Relaxed structures from a DFT study of interstitial Na near the interface of SiO2 on Si3N4

They can include metastable forms and reference structures, such as a clean host or a free molecule. Learned potentials proposed many of the starting structures, and made any amorphous part.

A periodic cell (H11N81NaO75Si97, net moment 1 μB), relaxed in r2SCAN:
265
Lattice="11.3 0 0 0 11.3 0 0.0291 0.0511 25.4063" pbc="T T T"
O 6.317 10.116 0.13
Si 6.894 8.603 0.25
O 9.055 5.871 0.338
N 1.754 6.38 0.298
Si 3.229 9.693 0.306
O 10.55 10.558 0.308
N 10.732 7.825 0.407
Si 9.619 2.146 0.669
O 11.102 2.858 0.817
O 5.017 5.898 0.787
N 4.198 8.325 0.802
N 1.696 9.208 0.881
Si 1.193 1.929 1.015
Si 6.135 4.77 1.108
N 3.786 11.106 1.082
N 8.348 3.056 1.295
Si 3.498 3.797 1.34
Si 5.522 10.883 1.279
Si 9.986 6.652 1.462
N 6.281 1.014 1.605
O 2.567 2.503 1.629
N 5.106 3.485 1.74
N 9.259 0.793 1.803
N 6.642 7.922 1.816
Si 10.64 11.076 1.888
N 11.187 5.488 1.985
Si 1.538 6.105 1.965
Si 7.786 1.556 2.088
N 0.684 0.845 2.191
N 2.717 4.94 2.321
N 7.148 5.257 2.423
Si 5.044 8.37 2.372
Si 1.332 9.132 2.592
Si 5.529 2.117 2.737
Si 8.063 3.859 2.811
N 11.006 9.716 2.842
N 5.227 10.008 2.783
N 9.151 7.126 2.917
Si 3.775 10.963 2.889
Si 7.395 6.907 2.983
H 10.28 9.033 3.024
N 1.51 7.48 3.078
N 7.095 2.514 3.407
Si 10.992 4.601 3.479
H 3.661 6.805 3.459
N 2.398 10.136 3.512
N 4.333 1.189 3.609
N 0.894 3.408 3.71
N 4.414 7.442 3.672
Si 0.718 1.679 3.817
N 9.502 3.835 3.753
Si 2.419 4.225 3.861
H 9.753 1.914 4.126
N 10.464 1.254 4.406
N 11.18 5.98 4.627
Si 9.68 6.72 4.568
N 6.825 7.392 4.58
N 3.542 3.463 4.843
N 2.459 5.581 4.82
Si 1.405 6.845 4.762
N 1.968 1.115 4.861
Si 3.543 1.821 5.062
N 8.441 5.567 5.099
Si 1.892 10.694 5.101
H 7.433 2.435 5.23
Si 5.236 7.182 5.168
Si 9.022 4.031 5.481
N 0.319 10.412 5.663
Si 10.275 0.315 5.774
Si 7.787 6.857 5.93
N 9.279 7.785 5.857
N 8.088 2.698 5.971
N 4.906 5.654 5.992
Si 3.402 4.797 6.075
N 1.844 7.706 6.204
N 3.067 10.141 6.243
N 8.914 10.689 6.271
H 10.849 5.018 6.421
H 5.538 10.664 6.424
N 5.056 8.269 6.549
N 4.16 1.531 6.645
N 10.145 4.34 6.685
Si 3.348 8.517 6.8
Si 9.294 9.098 6.907
Si 4.275 11.144 6.975
N 10.738 0.875 7.293
N 2.209 5.187 7.401
Si 5.799 5.27 7.423
N 7.013 6.572 7.404
Si 0.36 10.661 7.374
Si 7.462 2.495 7.568
N 6.114 3.573 7.657
Si 1.802 6.799 7.749
N 7.693 9.173 7.748
Si 7.972 10.912 7.753
N 6.798 0.879 7.899
Si 6.323 8.146 7.855
Si 4.554 2.735 7.955
N 10.758 9.314 7.955
N 1.623 0.231 8.152
N 0.531 3.181 8.304
Si 10.216 3.821 8.279
N 3.146 7.701 8.329
Si 0.517 1.517 8.414
N 8.921 2.719 8.524
Si 1.897 4.096 8.663
N 4.207 10.878 8.7
N 4.911 5.562 8.849
N 3.167 3.082 8.913
N 0.559 6.984 8.961
Si 5.64 0.46 9.216
N 8.867 11.182 9.199
Si 0.23 8.637 9.313
Si 4.285 7.027 9.44
Si 2.595 10.992 9.442
N 5.598 8.175 9.462
Si 9.399 1.477 9.608
N 10.176 4.901 9.611
H 5.286 5.001 9.608
N 5.079 1.951 9.654
N 1.687 9.572 9.881
N 11.082 1.269 9.981
N 1.656 4.853 10.206
H 9.328 4.875 10.157
Si 0.21 5.775 10.222
N 6.428 10.711 10.296
Si 3.566 2.315 10.406
N 2.417 0.994 10.695
Si 8.022 11.209 10.678
Si 5.834 9.193 10.826
N 10.887 8.725 10.902
N 8.425 1.606 10.997
N 3.839 6.515 11.037
H 8.773 7.096 11.054
Si 0.657 0.876 11.378
Si 2.897 5.038 11.364
Si 1.163 9.239 11.477
N 3.654 3.499 11.721
Si 9.955 7.584 11.776
N 11.135 6.287 11.861
O 7.008 8.78 11.917
N 4.439 9.214 11.914
N 8.684 10.775 12.233
Si 3.746 7.667 12.312
N 0.932 10.695 12.3
N 2.018 8.038 12.42
Si 9.071 1.184 12.5
N 10.772 1.612 12.606
O 2.214 5.441 12.802
O 5.614 4.771 12.923
Si 1.129 6.637 12.945
Si 7.412 9.965 12.996
N 6.067 11.095 13.051
Si 4.53 3.568 13.242
N 9.611 8.21 13.333
Si 4.586 10.28 13.319
H 10.155 9.05 13.508
O 5.415 2.282 13.609
O 3.243 11.166 13.557
O 8.045 1.646 13.703
N 4.653 7.083 13.752
Si 1.681 10.77 13.82
Si 6.009 5.995 13.902
O 7.461 6.784 13.899
Si 6.502 1.173 13.972
Si 0.11 1.91 14.134
O 1.215 3.081 14.167
O 0.815 6.895 14.532
Si 8.411 7.981 14.522
O 3.613 3.78 14.621
N 7.557 9.471 14.649
O 0.883 0.579 14.656
O 1.508 9.449 14.708
N 4.83 9.576 14.909
O 10.274 2.251 15.218
Si 4.508 7.944 15.243
O 6.193 5.191 15.317
Si 2.259 3.302 15.397
O 6.378 0.559 15.492
Si 1.522 8.031 15.462
Si 6.278 10.214 15.625
O 3.043 7.639 15.84
O 9.116 7.8 15.97
O 2.444 1.882 16.227
O 5.625 7.43 16.338
O 1.514 4.355 16.447
Si 6.33 6.002 16.702
Si 10.251 2.016 16.806
O 10.495 5.796 16.816
O 0.81 8.237 16.895
O 8.764 1.542 17.162
Si 9.302 6.806 17.223
O 6.19 9.966 17.242
Si 1.702 0.907 17.345
O 0.095 0.985 17.273
O 7.824 6.122 17.332
Si 0.205 4.673 17.389
O 1.974 10.583 17.476
O 10.571 3.378 17.59
O 5.482 5.16 17.754
Si 1.219 9.265 18.091
O 4.713 2.794 18.307
Si 7.986 1.792 18.542
O 7.298 3.261 18.584
Si 5.853 10.771 18.606
O 4.394 0.159 18.723
O 6.848 0.709 18.736
O 2.283 1.583 18.71
Si 5.817 3.916 18.707
O 9.679 7.512 18.654
O 11.099 9.725 18.737
O 0.607 5.129 18.882
Si 3.856 1.649 19.07
O 2.087 8.407 19.198
Si 9.989 8.85 19.529
O 9.064 1.504 19.713
O 8.572 9.587 19.768
O 6.036 9.838 19.931
O 5.726 4.592 20.172
O 3.834 6.551 20.191
Si 0.754 4.97 20.474
Si 2.508 7.467 20.466
O 3.98 2.132 20.61
O 1.844 3.793 20.702
Si 7.376 9.836 20.845
O 1.326 6.428 20.943
O 10.614 8.734 21.041
Si 4.835 5.601 21.063
Si 8.973 0.973 21.235
O 10.674 4.527 21.283
Si 3.16 3.23 21.453
O 7.672 11.314 21.501
O 10.251 0.059 21.614
O 2.895 8.439 21.717
O 8.963 2.392 22.043
O 3.98 4.539 21.962
O 5.79 6.523 21.964
O 7.286 8.695 21.998
Si 10.845 9.943 22.125
Si 10.053 3.524 22.43
O 1.123 10.246 22.371
O 2.696 2.384 22.733
Si 6.812 7.391 22.855
O 11.295 2.675 23.019
Si 2.196 9.185 22.957
O 8.087 6.447 23.25
O 10.131 9.433 23.482
Si 1.467 2.828 23.63
O 9.377 4.337 23.696
O 1.521 4.532 23.749
O 1.284 8.113 23.78
O 3.718 6.523 23.995
O 3.226 9.799 24.058
Si 8.299 5.35 24.428
N 6.145 7.761 24.387
Si 2.627 5.454 24.566
H 9.482 1.751 24.693
O 1.565 1.78 24.857
O 6.925 4.726 25.025
Na 11.084 4.893 25.101
Si 4.743 7.146 25.134
Si 9.983 9.248 25.076
O 3.424 4.193 25.181
Si 1.094 7.954 25.374
O 8.47 8.859 25.366

A periodic cell (H11N81NaO75Si97, net moment 1 μB), relaxed in r2SCAN:
265
Lattice="11.3 0 0 0 11.3 0 0.0291 0.0511 25.4063" pbc="T T T"
O 6.305 10.141 0.122
N 1.808 6.47 0.334
Si 6.877 8.626 0.251
Si 3.225 9.729 0.309
O 10.518 10.596 0.293
O 9.006 5.915 0.368
N 10.724 7.844 0.391
Si 9.644 2.265 0.686
O 5.001 5.918 0.777
N 4.199 8.364 0.808
O 11.098 2.959 0.923
N 1.678 9.269 0.858
Si 1.161 2.017 1.056
Si 6.133 4.799 1.091
N 3.786 11.149 1.069
N 8.315 3.115 1.279
Si 3.489 3.822 1.315
Si 5.519 10.92 1.271
Si 10.022 6.616 1.43
N 6.279 1.049 1.594
O 2.576 2.525 1.646
N 5.101 3.513 1.71
N 9.268 0.872 1.796
N 6.641 7.964 1.826
Si 10.629 11.134 1.875
N 11.219 5.504 1.99
Si 1.542 6.13 1.965
Si 7.784 1.607 2.062
N 0.683 0.881 2.204
N 2.726 4.954 2.319
N 7.125 5.288 2.422
Si 5.044 8.42 2.383
Si 1.315 9.192 2.573
Si 5.53 2.157 2.72
Si 8.054 3.899 2.809
N 10.986 9.763 2.819
N 5.219 10.063 2.783
N 9.167 7.114 2.899
Si 3.766 11.027 2.878
Si 7.409 6.929 2.966
H 10.268 9.067 2.986
N 1.491 7.542 3.062
N 7.089 2.55 3.398
Si 10.999 4.611 3.456
H 3.638 6.896 3.487
N 2.394 10.187 3.489
N 4.319 1.269 3.613
N 0.899 3.419 3.724
N 9.511 3.842 3.73
N 4.426 7.49 3.691
Si 0.721 1.688 3.839
Si 2.404 4.239 3.848
H 9.74 1.869 4.131
N 10.479 1.258 4.444
Si 9.68 6.713 4.548
N 11.185 5.991 4.626
N 6.847 7.382 4.581
N 2.445 5.671 4.716
Si 1.367 6.918 4.731
N 1.983 1.136 4.886
N 3.458 3.523 4.978
Si 3.546 1.861 5.107
N 8.454 5.546 5.104
Si 1.916 10.708 5.099
H 7.441 2.436 5.228
Si 5.265 7.21 5.175
Si 9.053 4.012 5.467
N 0.353 10.396 5.66
Si 10.311 0.3 5.803
Si 7.81 6.84 5.931
N 9.293 7.767 5.85
N 8.111 2.685 5.961
Si 3.331 4.988 5.961
N 4.893 5.661 6.016
N 1.873 7.697 6.206
N 3.117 10.13 6.198
H 5.608 10.695 6.262
N 8.954 10.659 6.282
H 10.878 4.992 6.396
N 5.095 8.277 6.56
N 4.222 1.524 6.654
N 10.198 4.29 6.658
Si 3.38 8.521 6.803
Si 9.333 9.067 6.913
Si 4.362 11.11 6.903
N 10.776 0.833 7.328
N 2.293 5.157 7.357
Si 5.824 5.255 7.435
N 7.027 6.546 7.4
Si 0.395 10.623 7.38
Si 7.517 2.462 7.564
N 6.111 3.533 7.621
Si 1.842 6.78 7.743
N 7.734 9.143 7.762
Si 8.038 10.883 7.775
N 6.844 0.839 7.89
Si 6.357 8.131 7.876
N 10.8 9.264 7.943
N 1.67 0.175 8.141
Si 4.717 2.543 8.068
N 0.63 3.124 8.242
Si 10.294 3.752 8.248
N 3.189 7.669 8.314
Si 0.566 1.459 8.467
N 8.969 2.676 8.518
Si 1.988 4.037 8.623
N 4.298 10.783 8.608
N 4.93 5.529 8.847
N 3.319 3.092 8.866
N 0.594 6.938 8.932
Si 5.699 0.343 9.201
N 8.918 11.151 9.224
Si 0.279 8.6 9.311
Si 4.312 6.997 9.447
Si 2.672 10.928 9.41
N 5.63 8.129 9.476
N 10.238 4.837 9.573
H 5.269 4.947 9.604
Si 9.449 1.454 9.659
N 5.17 1.851 9.656
N 1.736 9.516 9.869
N 11.132 1.297 10.03
N 1.719 4.82 10.144
H 9.409 4.758 10.145
Si 0.254 5.725 10.192
N 6.471 10.63 10.297
Si 3.635 2.246 10.391
N 2.609 0.892 10.593
Si 8.05 11.168 10.695
N 10.909 8.702 10.885
Si 5.846 9.136 10.855
N 8.395 1.569 10.996
N 3.855 6.486 11.033
H 8.795 7.071 11.009
Si 2.923 4.999 11.341
Si 0.74 1.075 11.516
Si 1.166 9.274 11.474
N 3.686 3.462 11.686
Si 9.972 7.555 11.746
N 11.156 6.253 11.819
N 4.433 9.177 11.914
O 6.996 8.725 11.961
Si 3.731 7.638 12.311
N 0.928 10.729 12.283
N 8.639 10.757 12.272
N 2.015 8.028 12.417
Si 8.976 1.182 12.548
N 10.598 1.623 12.694
O 2.218 5.413 12.764
Si 1.135 6.615 12.919
O 5.597 4.712 12.958
Si 7.373 9.94 13.018
N 6.021 11.057 13.062
Si 4.481 3.531 13.255
N 9.601 8.164 13.311
Si 4.543 10.243 13.326
H 10.132 9.015 13.482
O 3.217 11.132 13.592
O 7.921 1.653 13.721
O 5.297 2.216 13.657
N 4.632 7.039 13.757
Si 1.632 10.793 13.814
Si 5.988 5.952 13.917
O 7.443 6.735 13.906
Si 6.413 1.133 14
Si 0.036 1.928 14.147
O 1.121 3.128 14.223
O 0.794 6.871 14.506
Si 8.398 7.941 14.504
O 3.549 3.782 14.618
O 0.85 0.605 14.667
N 7.531 9.427 14.665
O 1.429 9.456 14.699
N 4.802 9.531 14.915
Si 4.467 7.906 15.241
O 10.245 2.271 15.29
O 6.172 5.168 15.345
Si 2.202 3.308 15.41
Si 1.473 8.032 15.431
O 6.32 0.506 15.517
Si 6.242 10.162 15.639
O 2.99 7.631 15.822
O 9.104 7.756 15.957
O 2.408 1.893 16.254
O 5.563 7.4 16.363
O 1.499 4.365 16.495
Si 6.287 5.985 16.724
Si 10.243 2.003 16.858
O 10.445 5.759 16.866
O 0.775 8.228 16.885
O 8.753 1.523 17.202
Si 9.262 6.79 17.231
O 0.073 0.95 17.315
O 6.154 9.928 17.266
Si 1.682 0.896 17.354
Si 0.185 4.656 17.424
O 7.776 6.133 17.371
O 1.97 10.567 17.476
O 10.587 3.345 17.681
O 5.442 5.134 17.774
Si 1.214 9.247 18.072
O 4.681 2.773 18.372
Si 7.955 1.777 18.561
O 7.268 3.244 18.599
Si 5.827 10.749 18.62
O 2.257 1.552 18.736
Si 5.79 3.9 18.731
O 9.64 7.524 18.664
O 4.371 0.136 18.774
O 6.826 0.684 18.754
O 11.113 9.714 18.769
O 0.598 5.157 18.911
Si 3.821 1.623 19.121
O 2.078 8.377 19.186
Si 9.969 8.865 19.52
O 9.028 1.511 19.744
O 8.577 9.628 19.792
O 6.029 9.821 19.954
O 5.731 4.593 20.193
O 3.822 6.542 20.231
Si 0.763 4.97 20.487
Si 2.506 7.472 20.469
O 3.927 2.098 20.669
O 1.844 3.805 20.726
Si 7.365 9.854 20.864
O 1.291 6.454 20.985
Si 4.844 5.594 21.091
O 10.577 8.726 21.069
Si 8.937 1.002 21.266
O 10.668 4.626 21.346
Si 3.148 3.229 21.508
O 7.647 11.328 21.536
O 10.216 0.078 21.647
O 2.876 8.462 21.709
O 3.988 4.537 21.983
O 5.823 6.511 21.98
O 7.31 8.695 22.007
O 8.947 2.426 22.061
Si 10.828 9.98 22.138
O 1.107 10.258 22.368
Si 10.051 3.543 22.468
Na 10.574 6.878 22.57
O 2.669 2.455 22.817
Si 6.821 7.402 22.877
O 11.304 2.676 22.958
Si 2.186 9.199 22.957
O 8.152 6.508 23.274
O 10.144 9.375 23.48
Si 1.415 2.934 23.679
O 9.384 4.386 23.689
O 1.44 4.63 23.735
O 1.25 8.111 23.759
O 3.684 6.548 23.991
O 3.212 9.803 24.055
N 6.131 7.77 24.392
Si 8.328 5.362 24.462
Si 2.555 5.499 24.575
H 9.549 1.852 24.711
O 1.488 1.868 24.893
O 6.915 4.769 24.999
Si 4.71 7.166 25.133
Si 9.968 9.27 25.099
O 3.356 4.222 25.163
O 8.448 8.89 25.338
Si 1.09 7.988 25.383

A periodic cell (H11N81NaO75Si97, charge +1), relaxed in r2SCAN:
265
Lattice="11.3 0 0 0 11.3 0 0.0291 0.0511 25.4063" pbc="T T T"
O 6.289 10.138 0.13
N 1.793 6.465 0.338
Si 6.865 8.625 0.252
Si 3.211 9.723 0.315
O 10.511 10.592 0.294
O 8.999 5.9 0.367
N 10.709 7.841 0.395
Si 9.627 2.258 0.683
O 4.99 5.912 0.776
N 4.184 8.358 0.811
O 11.08 2.952 0.93
N 1.664 9.262 0.867
Si 1.147 2.015 1.055
Si 6.121 4.793 1.084
N 3.768 11.143 1.082
N 8.296 3.105 1.28
Si 3.475 3.819 1.319
Si 5.502 10.913 1.279
Si 10.007 6.61 1.427
N 6.26 1.041 1.605
O 2.558 2.525 1.657
N 5.086 3.508 1.714
N 9.253 0.864 1.796
N 6.625 7.961 1.829
Si 10.615 11.129 1.873
N 11.203 5.5 1.996
Si 1.526 6.124 1.967
Si 7.768 1.597 2.063
N 0.671 0.876 2.206
N 2.714 4.952 2.329
N 7.11 5.282 2.421
Si 5.028 8.413 2.382
Si 1.297 9.185 2.577
Si 5.514 2.153 2.725
Si 8.036 3.892 2.804
N 10.97 9.761 2.826
N 5.201 10.054 2.794
N 9.149 7.109 2.9
Si 3.75 11.018 2.887
Si 7.391 6.923 2.962
H 10.252 9.059 2.972
N 1.472 7.535 3.07
N 7.074 2.544 3.403
Si 10.979 4.606 3.457
H 3.619 6.882 3.475
N 2.377 10.176 3.504
N 4.302 1.262 3.629
N 0.879 3.414 3.732
N 9.49 3.836 3.734
N 4.402 7.48 3.69
Si 0.703 1.683 3.833
Si 2.384 4.232 3.851
H 9.72 1.863 4.102
N 10.456 1.258 4.434
Si 9.657 6.711 4.545
N 11.161 5.986 4.636
N 6.823 7.375 4.584
N 2.418 5.661 4.728
Si 1.342 6.91 4.73
N 1.956 1.129 4.9
N 3.434 3.515 4.992
Si 3.521 1.852 5.113
N 8.434 5.544 5.107
Si 1.889 10.701 5.101
H 7.407 2.445 5.214
Si 5.239 7.2 5.168
Si 9.025 4.009 5.462
N 0.322 10.39 5.664
Si 10.275 0.292 5.778
Si 7.784 6.833 5.93
N 9.266 7.765 5.855
N 8.063 2.694 5.963
Si 3.306 4.979 5.966
N 4.867 5.654 6.023
N 1.848 7.689 6.214
N 3.074 10.129 6.232
N 8.914 10.665 6.276
H 10.852 4.987 6.378
H 5.554 10.665 6.406
N 5.063 8.265 6.561
N 4.173 1.521 6.686
N 10.17 4.29 6.657
Si 3.352 8.511 6.804
Si 9.293 9.07 6.906
Si 4.285 11.117 6.968
N 10.74 0.842 7.304
N 2.274 5.157 7.374
Si 5.791 5.257 7.441
N 7.003 6.54 7.404
Si 0.358 10.626 7.376
Si 7.468 2.473 7.557
N 6.062 3.529 7.651
Si 1.82 6.781 7.749
N 7.696 9.147 7.756
Si 7.981 10.884 7.757
N 6.795 0.855 7.921
Si 6.328 8.123 7.867
N 10.76 9.275 7.955
N 1.631 0.192 8.149
Si 4.673 2.537 8.094
N 0.585 3.145 8.272
Si 10.251 3.782 8.251
N 3.161 7.676 8.329
Si 0.53 1.48 8.411
N 8.927 2.7 8.51
Si 1.955 4.05 8.638
N 4.218 10.827 8.695
N 3.264 3.075 8.888
N 4.898 5.53 8.857
N 0.576 6.939 8.95
Si 5.663 0.357 9.243
N 8.88 11.159 9.196
Si 0.235 8.595 9.31
Si 2.596 10.952 9.44
Si 4.292 7.004 9.452
N 5.613 8.134 9.475
Si 9.402 1.458 9.604
N 10.216 4.842 9.597
H 5.268 4.97 9.617
N 5.098 1.847 9.715
N 1.693 9.534 9.879
N 11.088 1.26 9.976
H 9.36 4.827 10.133
N 1.704 4.817 10.173
Si 0.24 5.726 10.214
N 6.468 10.636 10.307
Si 3.569 2.285 10.426
N 2.416 0.979 10.676
Si 8.054 11.167 10.686
N 10.896 8.678 10.9
Si 5.861 9.13 10.854
N 8.433 1.571 10.997
N 3.854 6.489 11.046
H 8.786 7.041 11.056
Si 0.65 0.855 11.38
Si 2.92 5.012 11.362
Si 1.167 9.205 11.478
N 3.674 3.47 11.719
N 11.159 6.242 11.849
Si 9.966 7.533 11.778
O 7.034 8.732 11.945
N 4.458 9.176 11.922
N 8.705 10.744 12.243
Si 3.755 7.637 12.327
N 0.941 10.671 12.29
N 2.026 8.007 12.42
Si 9.081 1.16 12.506
N 10.781 1.592 12.606
O 2.224 5.403 12.793
O 5.618 4.744 12.936
Si 1.142 6.602 12.947
Si 7.432 9.935 13.011
N 6.085 11.064 13.048
Si 4.541 3.539 13.256
N 9.622 8.158 13.337
Si 4.602 10.25 13.324
H 10.181 8.987 13.521
O 3.254 11.132 13.542
O 5.422 2.247 13.607
O 8.053 1.621 13.703
N 4.652 7.052 13.766
Si 1.691 10.746 13.814
Si 6.011 5.966 13.922
O 7.462 6.753 13.916
Si 6.513 1.143 13.975
Si 0.121 1.891 14.137
O 1.223 3.066 14.172
O 0.828 6.865 14.533
Si 8.419 7.947 14.532
O 0.903 0.561 14.647
O 3.62 3.751 14.625
O 1.506 9.424 14.698
N 7.572 9.443 14.662
N 4.841 9.55 14.912
O 10.285 2.227 15.22
O 6.192 5.164 15.336
Si 4.51 7.921 15.255
Si 2.263 3.285 15.407
O 6.389 0.531 15.493
Si 1.522 8.012 15.464
Si 6.285 10.188 15.637
O 3.042 7.628 15.853
O 9.122 7.774 15.982
O 2.44 1.871 16.246
O 5.627 7.409 16.348
O 1.524 4.352 16.447
Si 6.325 5.979 16.72
Si 10.258 1.996 16.81
O 10.497 5.782 16.847
O 0.803 8.231 16.895
O 8.765 1.541 17.16
Si 9.297 6.786 17.24
O 0.094 0.955 17.275
O 6.173 9.949 17.254
Si 1.702 0.894 17.364
Si 0.218 4.656 17.394
O 7.82 6.105 17.354
O 1.982 10.568 17.486
O 10.596 3.355 17.595
O 5.467 5.143 17.768
Si 1.229 9.249 18.093
O 4.69 2.789 18.373
Si 7.978 1.786 18.535
O 7.286 3.251 18.581
Si 5.842 10.764 18.615
O 6.846 0.695 18.726
O 2.268 1.567 18.735
Si 5.808 3.907 18.731
O 9.669 7.507 18.676
O 4.385 0.153 18.758
O 11.119 9.711 18.77
O 0.628 5.115 18.889
Si 3.836 1.635 19.124
O 2.095 8.381 19.195
Si 9.98 8.857 19.529
O 9.055 1.504 19.709
O 8.58 9.607 19.785
O 6.037 9.831 19.94
O 5.749 4.599 20.19
O 3.828 6.535 20.232
Si 0.775 4.956 20.476
Si 2.514 7.465 20.475
O 3.941 2.095 20.674
O 1.859 3.799 20.728
Si 7.37 9.853 20.857
O 1.29 6.447 20.963
Si 4.854 5.591 21.093
O 10.586 8.722 21.074
Si 8.95 1.003 21.238
O 10.675 4.619 21.325
Si 3.16 3.224 21.516
O 7.657 11.335 21.507
O 10.224 0.076 21.629
O 2.873 8.449 21.72
O 8.952 2.429 22.028
O 4.004 4.53 21.985
O 5.824 6.515 21.981
O 7.303 8.704 22.008
Si 10.829 9.982 22.14
O 1.107 10.257 22.373
Si 10.05 3.543 22.452
Na 10.574 6.867 22.561
O 2.67 2.453 22.822
Si 6.818 7.409 22.879
O 11.3 2.675 22.952
Si 2.18 9.194 22.963
O 8.148 6.516 23.278
O 10.133 9.382 23.479
Si 1.409 2.933 23.675
O 9.373 4.386 23.669
O 1.434 4.63 23.729
O 1.239 8.109 23.763
O 3.671 6.545 23.993
O 3.203 9.799 24.064
N 6.121 7.771 24.394
Si 8.321 5.358 24.453
Si 2.543 5.497 24.576
H 9.535 1.849 24.706
O 1.477 1.871 24.894
O 6.908 4.765 24.995
Si 4.7 7.163 25.131
Si 9.956 9.268 25.097
O 3.339 4.219 25.17
O 8.436 8.892 25.343
Si 1.076 7.983 25.386
